Relaxed point defects in Y5Zr3N8 (R-3m)

Each is one defect in a periodic cell, named by the atoms that it adds and removes. Nearby atoms may have rearranged, and its site needn't be the most stable one. Unless it was free, the lattice is the bulk crystal's, which may come from another functional.

One interstitial He atom (HeN32Y20Zr12), relaxed in r2SCAN with the lattice free:
65
Lattice="6.7278 3.8843 -5.5263 0 7.7686 5.5263 6.7278 -3.8843 5.5263" pbc="T T T"
He 6.718 3.876 -3.44
N 1.715 0.988 -1.306
N 4.995 0.986 -1.303
N 8.44 0.986 -1.303
N 11.72 0.988 -1.306
N 3.354 3.829 -1.303
N 10.081 3.829 -1.303
N 5.076 6.812 -1.303
N 8.359 6.812 -1.303
N 6.718 9.652 -1.306
N 6.718 3.876 -1.228
Zr 5.044 2.91 0.014
Zr 8.391 2.91 0.014
Zr 6.718 5.808 0.014
Y 10.088 5.822 0.008
N 3.352 1.933 1.288
N 10.083 1.933 1.288
N 6.718 1.992 1.305
N 5.086 4.818 1.305
N 8.349 4.818 1.305
N 6.718 7.762 1.288
Y 1.735 0.999 2.795
Y 5.046 0.966 2.765
Y 8.39 0.966 2.765
Y 11.701 0.999 2.795
Y 3.362 3.883 2.765
Y 6.718 3.876 2.769
Y 10.074 3.883 2.765
Y 13.445 3.878 2.762
Y 5.034 6.779 2.765
Y 8.402 6.779 2.765
Y 11.76 6.787 2.756
Y 6.718 9.63 2.795
Y 10.083 9.702 2.762
N 6.718 -0.007 4.247
N 5.086 2.934 4.228
N 8.349 2.934 4.228
N 3.355 5.817 4.247
N 6.718 5.76 4.228
N 10.08 5.817 4.247
Zr 5.045 -0.97 5.528
Zr 8.39 -0.97 5.528
Zr 6.718 1.937 5.527
Y 10.075 1.938 5.535
Zr 5.039 4.845 5.527
Zr 8.397 4.845 5.527
Zr 1.685 4.851 5.528
Zr 11.75 4.851 5.528
Zr 3.357 7.747 5.528
Zr 10.078 7.747 5.528
Y 6.718 7.752 5.535
N 6.718 -1.843 6.797
N 5.085 0.936 6.83
N 8.35 0.936 6.83
N 3.355 3.932 6.83
N 6.718 3.876 6.808
N 10.08 3.932 6.83
N 1.765 6.735 6.797
N 11.67 6.735 6.797
N 4.988 6.76 6.83
N 8.448 6.76 6.83
Y 8.403 2.903 8.282
Y 6.718 5.822 8.282
Y 10.08 5.817 8.288
Y 6.718 3.876 11

One interstitial H atom (HN32Y20Zr12), relaxed in r2SCAN with the lattice free:
65
Lattice="6.726 3.8832 -5.5266 0 7.7665 5.5266 6.726 -3.8832 5.5266" pbc="T T T"
Y 5.045 4.849 -2.765
N 1.723 1.003 -1.303
N 11.731 1.003 -1.303
N 3.355 3.829 -1.303
N 10.099 3.829 -1.303
N 6.727 3.87 -1.291
N 5.093 6.821 -1.319
N 8.361 6.821 -1.319
N 6.727 9.651 -1.319
N 4.892 1.057 -1.243
N 8.562 1.057 -1.243
Zr 3.361 0.016 -0.006
Zr 10.093 0.016 -0.006
Zr 5.028 2.904 -0.006
Zr 8.426 2.904 -0.006
Y 3.366 5.824 -0.005
Zr 6.727 5.836 -0.012
Zr 5.057 8.729 -0.012
Zr 8.398 8.729 -0.012
N 6.727 7.765 1.137
N 3.354 1.946 1.283
N 10.1 1.946 1.283
N 6.727 1.984 1.294
N 5.094 4.836 1.303
N 8.36 4.836 1.303
Y 3.372 -1.939 2.76
Y 10.082 -1.939 2.76
Y 1.683 0.966 2.761
Y 5.047 0.968 2.758
Y 8.407 0.968 2.758
Y 3.367 3.882 2.761
Y 6.727 3.872 2.76
Y 10.087 3.882 2.761
Y 1.685 6.796 2.761
Y 5.065 6.805 2.762
Y 8.389 6.805 2.762
Y 6.727 9.684 2.762
H 6.727 7.765 3.424
N 6.727 -0.002 4.237
N 5.095 2.929 4.224
N 8.359 2.929 4.224
N 3.374 5.829 4.236
N 10.08 5.829 4.236
N 6.727 5.646 4.284
Zr 5.054 -0.968 5.524
Zr 8.4 -0.968 5.524
Y 3.362 1.941 5.522
Zr 6.727 1.93 5.524
Zr 5.06 4.841 5.521
Zr 8.394 4.841 5.521
Y 0.001 7.763 5.522
Y 6.727 7.765 5.485
N 6.727 -1.893 6.827
N 5.09 0.944 6.827
N 8.364 0.944 6.827
N 3.354 3.932 6.829
N 6.727 3.87 6.81
N 10.1 3.932 6.829
N 1.721 6.76 6.829
N 5.007 6.772 6.821
N 8.447 6.772 6.821
N 11.733 6.76 6.829
Y 6.727 -0.002 8.276
Y 5.043 2.913 8.288
Y 6.727 5.825 8.285

One interstitial F atom (FN32Y20Zr12), relaxed in r2SCAN with the lattice free:
65
Lattice="6.7453 3.8944 -5.5439 0 7.7888 5.5439 6.7453 -3.8944 5.5439" pbc="T T T"
Y 6.746 3.883 -5.525
Y 5.073 4.867 -2.766
Y 8.42 4.867 -2.766
Y 6.746 7.787 -2.746
N 1.718 0.999 -1.305
N 5.023 0.993 -1.303
N 8.469 0.993 -1.303
N 11.775 0.999 -1.305
N 3.365 3.852 -1.305
N 6.746 3.908 -1.291
N 10.128 3.852 -1.305
N 5.109 6.842 -1.297
N 8.383 6.842 -1.297
N 6.746 9.677 -1.297
Zr 1.668 2.93 0.029
Zr 5.083 2.94 0.009
Zr 8.409 2.94 0.009
Y 3.382 5.845 0.019
Y 10.111 5.845 0.019
Zr 6.746 5.859 0.005
Zr 5.077 8.751 0.005
Zr 8.416 8.751 0.005
N 6.746 2.197 1.204
N 3.384 1.939 1.308
N 10.109 1.939 1.308
N 5.107 4.853 1.312
N 8.386 4.853 1.312
N 6.746 7.787 1.296
F 6.746 -0.002 2.124
Y 4.993 1.01 2.822
Y 8.499 1.01 2.822
Y 3.367 3.903 2.778
Y 6.746 3.903 2.777
Y 10.126 3.903 2.778
Y 1.693 6.802 2.778
Y 5.057 6.812 2.767
Y 8.435 6.812 2.767
Y 11.8 6.802 2.778
Y 3.382 9.729 2.777
Y 6.746 9.737 2.767
Y 10.11 9.729 2.777
N 5.099 2.932 4.239
N 8.393 2.932 4.239
N 6.746 5.797 4.24
N 3.36 5.832 4.253
N 10.132 5.832 4.253
N 6.746 -0.002 4.499
Y 6.746 7.787 5.516
Zr 5.079 -0.964 5.573
Zr 6.746 1.923 5.573
Zr 5.031 4.876 5.552
Zr 8.462 4.876 5.552
Zr 3.367 7.757 5.552
Zr 10.125 7.757 5.552
N 4.842 6.687 6.748
N 8.651 6.687 6.748
N 6.746 -1.9 6.879
N 5.102 0.947 6.879
N 8.39 0.947 6.879
N 3.361 3.94 6.856
N 6.746 3.905 6.852
N 10.131 3.94 6.856
N 1.722 6.779 6.856
N 11.77 6.779 6.856
Y 6.746 5.763 8.365

One interstitial P atom (N32PY20Zr12), relaxed in r2SCAN with the lattice free:
65
Lattice="6.7657 3.9358 -5.562 0.0257 7.8272 5.562 6.7765 -3.9124 5.5917" pbc="T T T"
Y 5.109 4.942 -2.793
Y 6.901 2.1 -2.675
N 5.127 6.905 -1.374
N 6.788 9.781 -1.374
N 1.801 1.023 -1.327
N 8.578 1.046 -1.258
N 3.427 3.84 -1.327
N 6.81 3.925 -1.283
N 10.219 3.882 -1.299
N 5.032 1.035 -1.08
Y 0.035 0.013 -0.008
Zr 3.425 0.031 0.026
Zr 10.218 0.064 0.044
Zr 1.746 2.933 -0.026
Zr 5.099 2.93 0.026
Zr 8.527 2.96 0.043
Zr 6.861 5.783 -0.049
Y 3.419 5.874 -0.008
N 11.772 -0.691 1.267
N 3.424 1.964 1.299
N 6.833 2.008 1.346
N 10.196 1.986 1.297
N 5.14 4.806 1.316
N 8.487 4.819 1.327
P 6.849 7.829 1.359
N 5.45 8.636 1.871
Y 3.577 9.718 2.71
Y 3.444 -1.948 2.794
Y 6.836 -1.948 2.801
Y 1.759 1.009 2.778
Y 5.132 0.978 2.802
Y 8.518 0.965 2.801
Y 0.057 3.908 2.756
Y 3.418 3.883 2.778
Y 6.822 3.902 2.794
Y 10.192 3.908 2.76
Y 1.713 6.843 2.769
Y 5.07 6.712 2.887
Y 8.626 6.803 2.859
N 5.092 -2.872 4.249
N 1.722 2.946 4.19
N 8.446 2.937 4.249
N 6.829 -0.002 4.279
N 5.185 2.948 4.263
N 6.821 5.786 4.304
N 3.444 5.878 4.279
N 10.233 5.875 4.292
Zr 11.85 4.941 5.42
Zr 1.861 4.904 5.513
Zr 5.141 -0.955 5.561
Zr 6.81 1.936 5.561
Y 3.434 1.958 5.571
Zr 5.138 4.874 5.605
Zr 8.491 4.857 5.606
Y 6.841 7.833 5.58
N 9.923 3.889 6.829
N 6.833 -1.878 6.868
N 5.186 0.946 6.869
N 8.455 0.932 6.868
N 6.817 3.915 6.859
N 3.509 3.979 6.889
N 5.116 6.817 6.908
N 8.591 6.823 6.9
N 1.846 6.884 6.878
Y 5.15 2.958 8.322

One interstitial B atom (BN32Y20Zr12), relaxed in r2SCAN with the lattice free:
65
Lattice="6.7447 3.8941 -5.5732 -0.025 7.806 5.5553 6.7477 -3.9246 5.5553" pbc="T T T"
Y 3.391 1.972 -2.774
Y 5.083 4.9 -2.804
Y 6.785 1.999 -2.75
N 8.431 6.823 -1.366
N 6.74 9.751 -1.366
N 1.764 1.042 -1.29
N 5.015 1.017 -1.269
N 8.536 1.015 -1.285
N 11.801 1.015 -1.319
N 10.168 3.843 -1.319
N 3.409 3.879 -1.286
N 6.794 3.893 -1.294
Zr 6.866 5.79 -0.071
Y 0.041 0.034 0.004
Zr 3.399 0.018 0.031
Y 6.786 0.005 0.006
Zr 10.146 0.019 -0.005
Zr 5.07 2.934 0.032
Zr 8.478 2.908 -0.005
Zr 1.733 2.971 0.004
Y 3.561 5.964 0.063
N 5.539 7.105 0.85
N 3.401 1.949 1.292
N 10.151 1.948 1.266
N 6.8 1.986 1.325
N 8.428 4.807 1.286
B 6.734 7.795 1.287
N 5.09 4.608 1.368
Y 3.412 -1.942 2.788
Y 6.779 -1.935 2.79
Y 1.735 0.983 2.765
Y 5.102 0.97 2.79
Y 8.481 0.984 2.802
Y 0.02 3.919 2.765
Y 3.387 3.891 2.788
Y 6.767 3.888 2.782
Y 10.148 3.889 2.751
Y 1.679 6.849 2.788
Y 8.487 6.814 2.806
Y 5.035 6.815 2.939
N 11.826 2.915 3.956
N 6.793 0.01 4.275
N 5.148 2.944 4.265
N 8.427 2.95 4.269
N 6.752 5.771 4.286
N 3.369 5.853 4.286
N 10.132 5.874 4.262
Zr 5.105 -0.965 5.541
Zr 11.81 4.988 5.485
Y 3.414 1.956 5.56
Zr 6.803 1.952 5.559
Zr 1.731 4.907 5.572
Zr 5.078 4.872 5.586
Zr 8.439 4.861 5.587
N 6.793 -1.886 6.842
N 5.152 0.957 6.842
N 8.434 0.957 6.847
N 6.751 3.908 6.847
N 11.74 6.833 6.842
N 3.42 3.966 6.871
N 9.899 4.041 6.923
N 1.761 6.841 6.871
N 5.029 6.811 6.883
N 8.483 6.833 6.88
Y 5.082 2.949 8.32

One interstitial C atom (CN32Y20Zr12), relaxed in r2SCAN with the lattice free:
65
Lattice="6.7155 3.8759 -5.5126 0.0018 7.8956 5.6161 6.7091 -3.8702 5.5089" pbc="T T T"
N 3.429 3.821 -1.39
N 1.75 0.976 -1.319
N 5.002 0.998 -1.331
N 8.441 0.999 -1.333
N 11.694 1.005 -1.338
N 6.72 3.914 -1.282
N 10.063 3.857 -1.31
N 5.087 6.881 -1.28
N 8.351 6.89 -1.292
N 6.689 9.75 -1.197
Zr 5.048 2.926 -0.036
Zr 8.393 2.947 -0.007
Zr 6.717 5.884 0.017
N 3.405 1.878 1.251
N 6.718 2.031 1.289
N 10.063 1.982 1.265
N 5.073 4.882 1.317
N 8.344 4.886 1.311
N 6.718 7.848 1.317
Y 1.67 0.997 2.742
Y 8.397 0.996 2.733
Y 11.747 1.017 2.748
Y 5.036 1.012 2.755
Y 6.717 3.946 2.771
Y 10.07 3.95 2.772
Y 3.336 3.961 2.754
Y 5.045 6.897 2.798
Y 8.393 6.884 2.792
Y 6.727 9.825 2.828
N 6.651 -0.017 4.126
N 5.08 3.01 4.228
N 8.338 2.998 4.245
N 6.715 5.864 4.247
N 3.386 5.942 4.328
N 10.068 5.917 4.267
Zr 8.377 -1.067 5.389
Zr 5.018 -0.97 5.486
Y 3.357 2.007 5.529
Zr 6.737 1.996 5.55
Y 10.052 1.999 5.543
Zr 5.038 4.947 5.55
Zr 11.747 4.95 5.55
Zr 1.672 4.955 5.578
Zr 8.399 4.985 5.552
Zr 3.391 7.89 5.616
Y 6.726 7.901 5.569
Zr 10.059 7.895 5.566
Y 13.4 7.887 5.605
C 8.346 0.547 6.498
N 6.639 -1.932 6.793
N 5.102 1.018 6.82
N 3.355 4.032 6.85
N 6.666 4.063 6.824
N 10.102 4.1 6.844
N 1.731 6.891 6.888
N 4.984 6.894 6.87
N 8.436 6.899 6.873
N 11.698 6.89 6.866
N 8.343 1.599 7.241
Y 6.73 0.086 8.267
Y 5.026 3.023 8.319
Y 3.344 5.95 8.341
Y 6.68 5.981 8.308
Y 10.1 5.982 8.316
Y 8.389 3.224 8.457
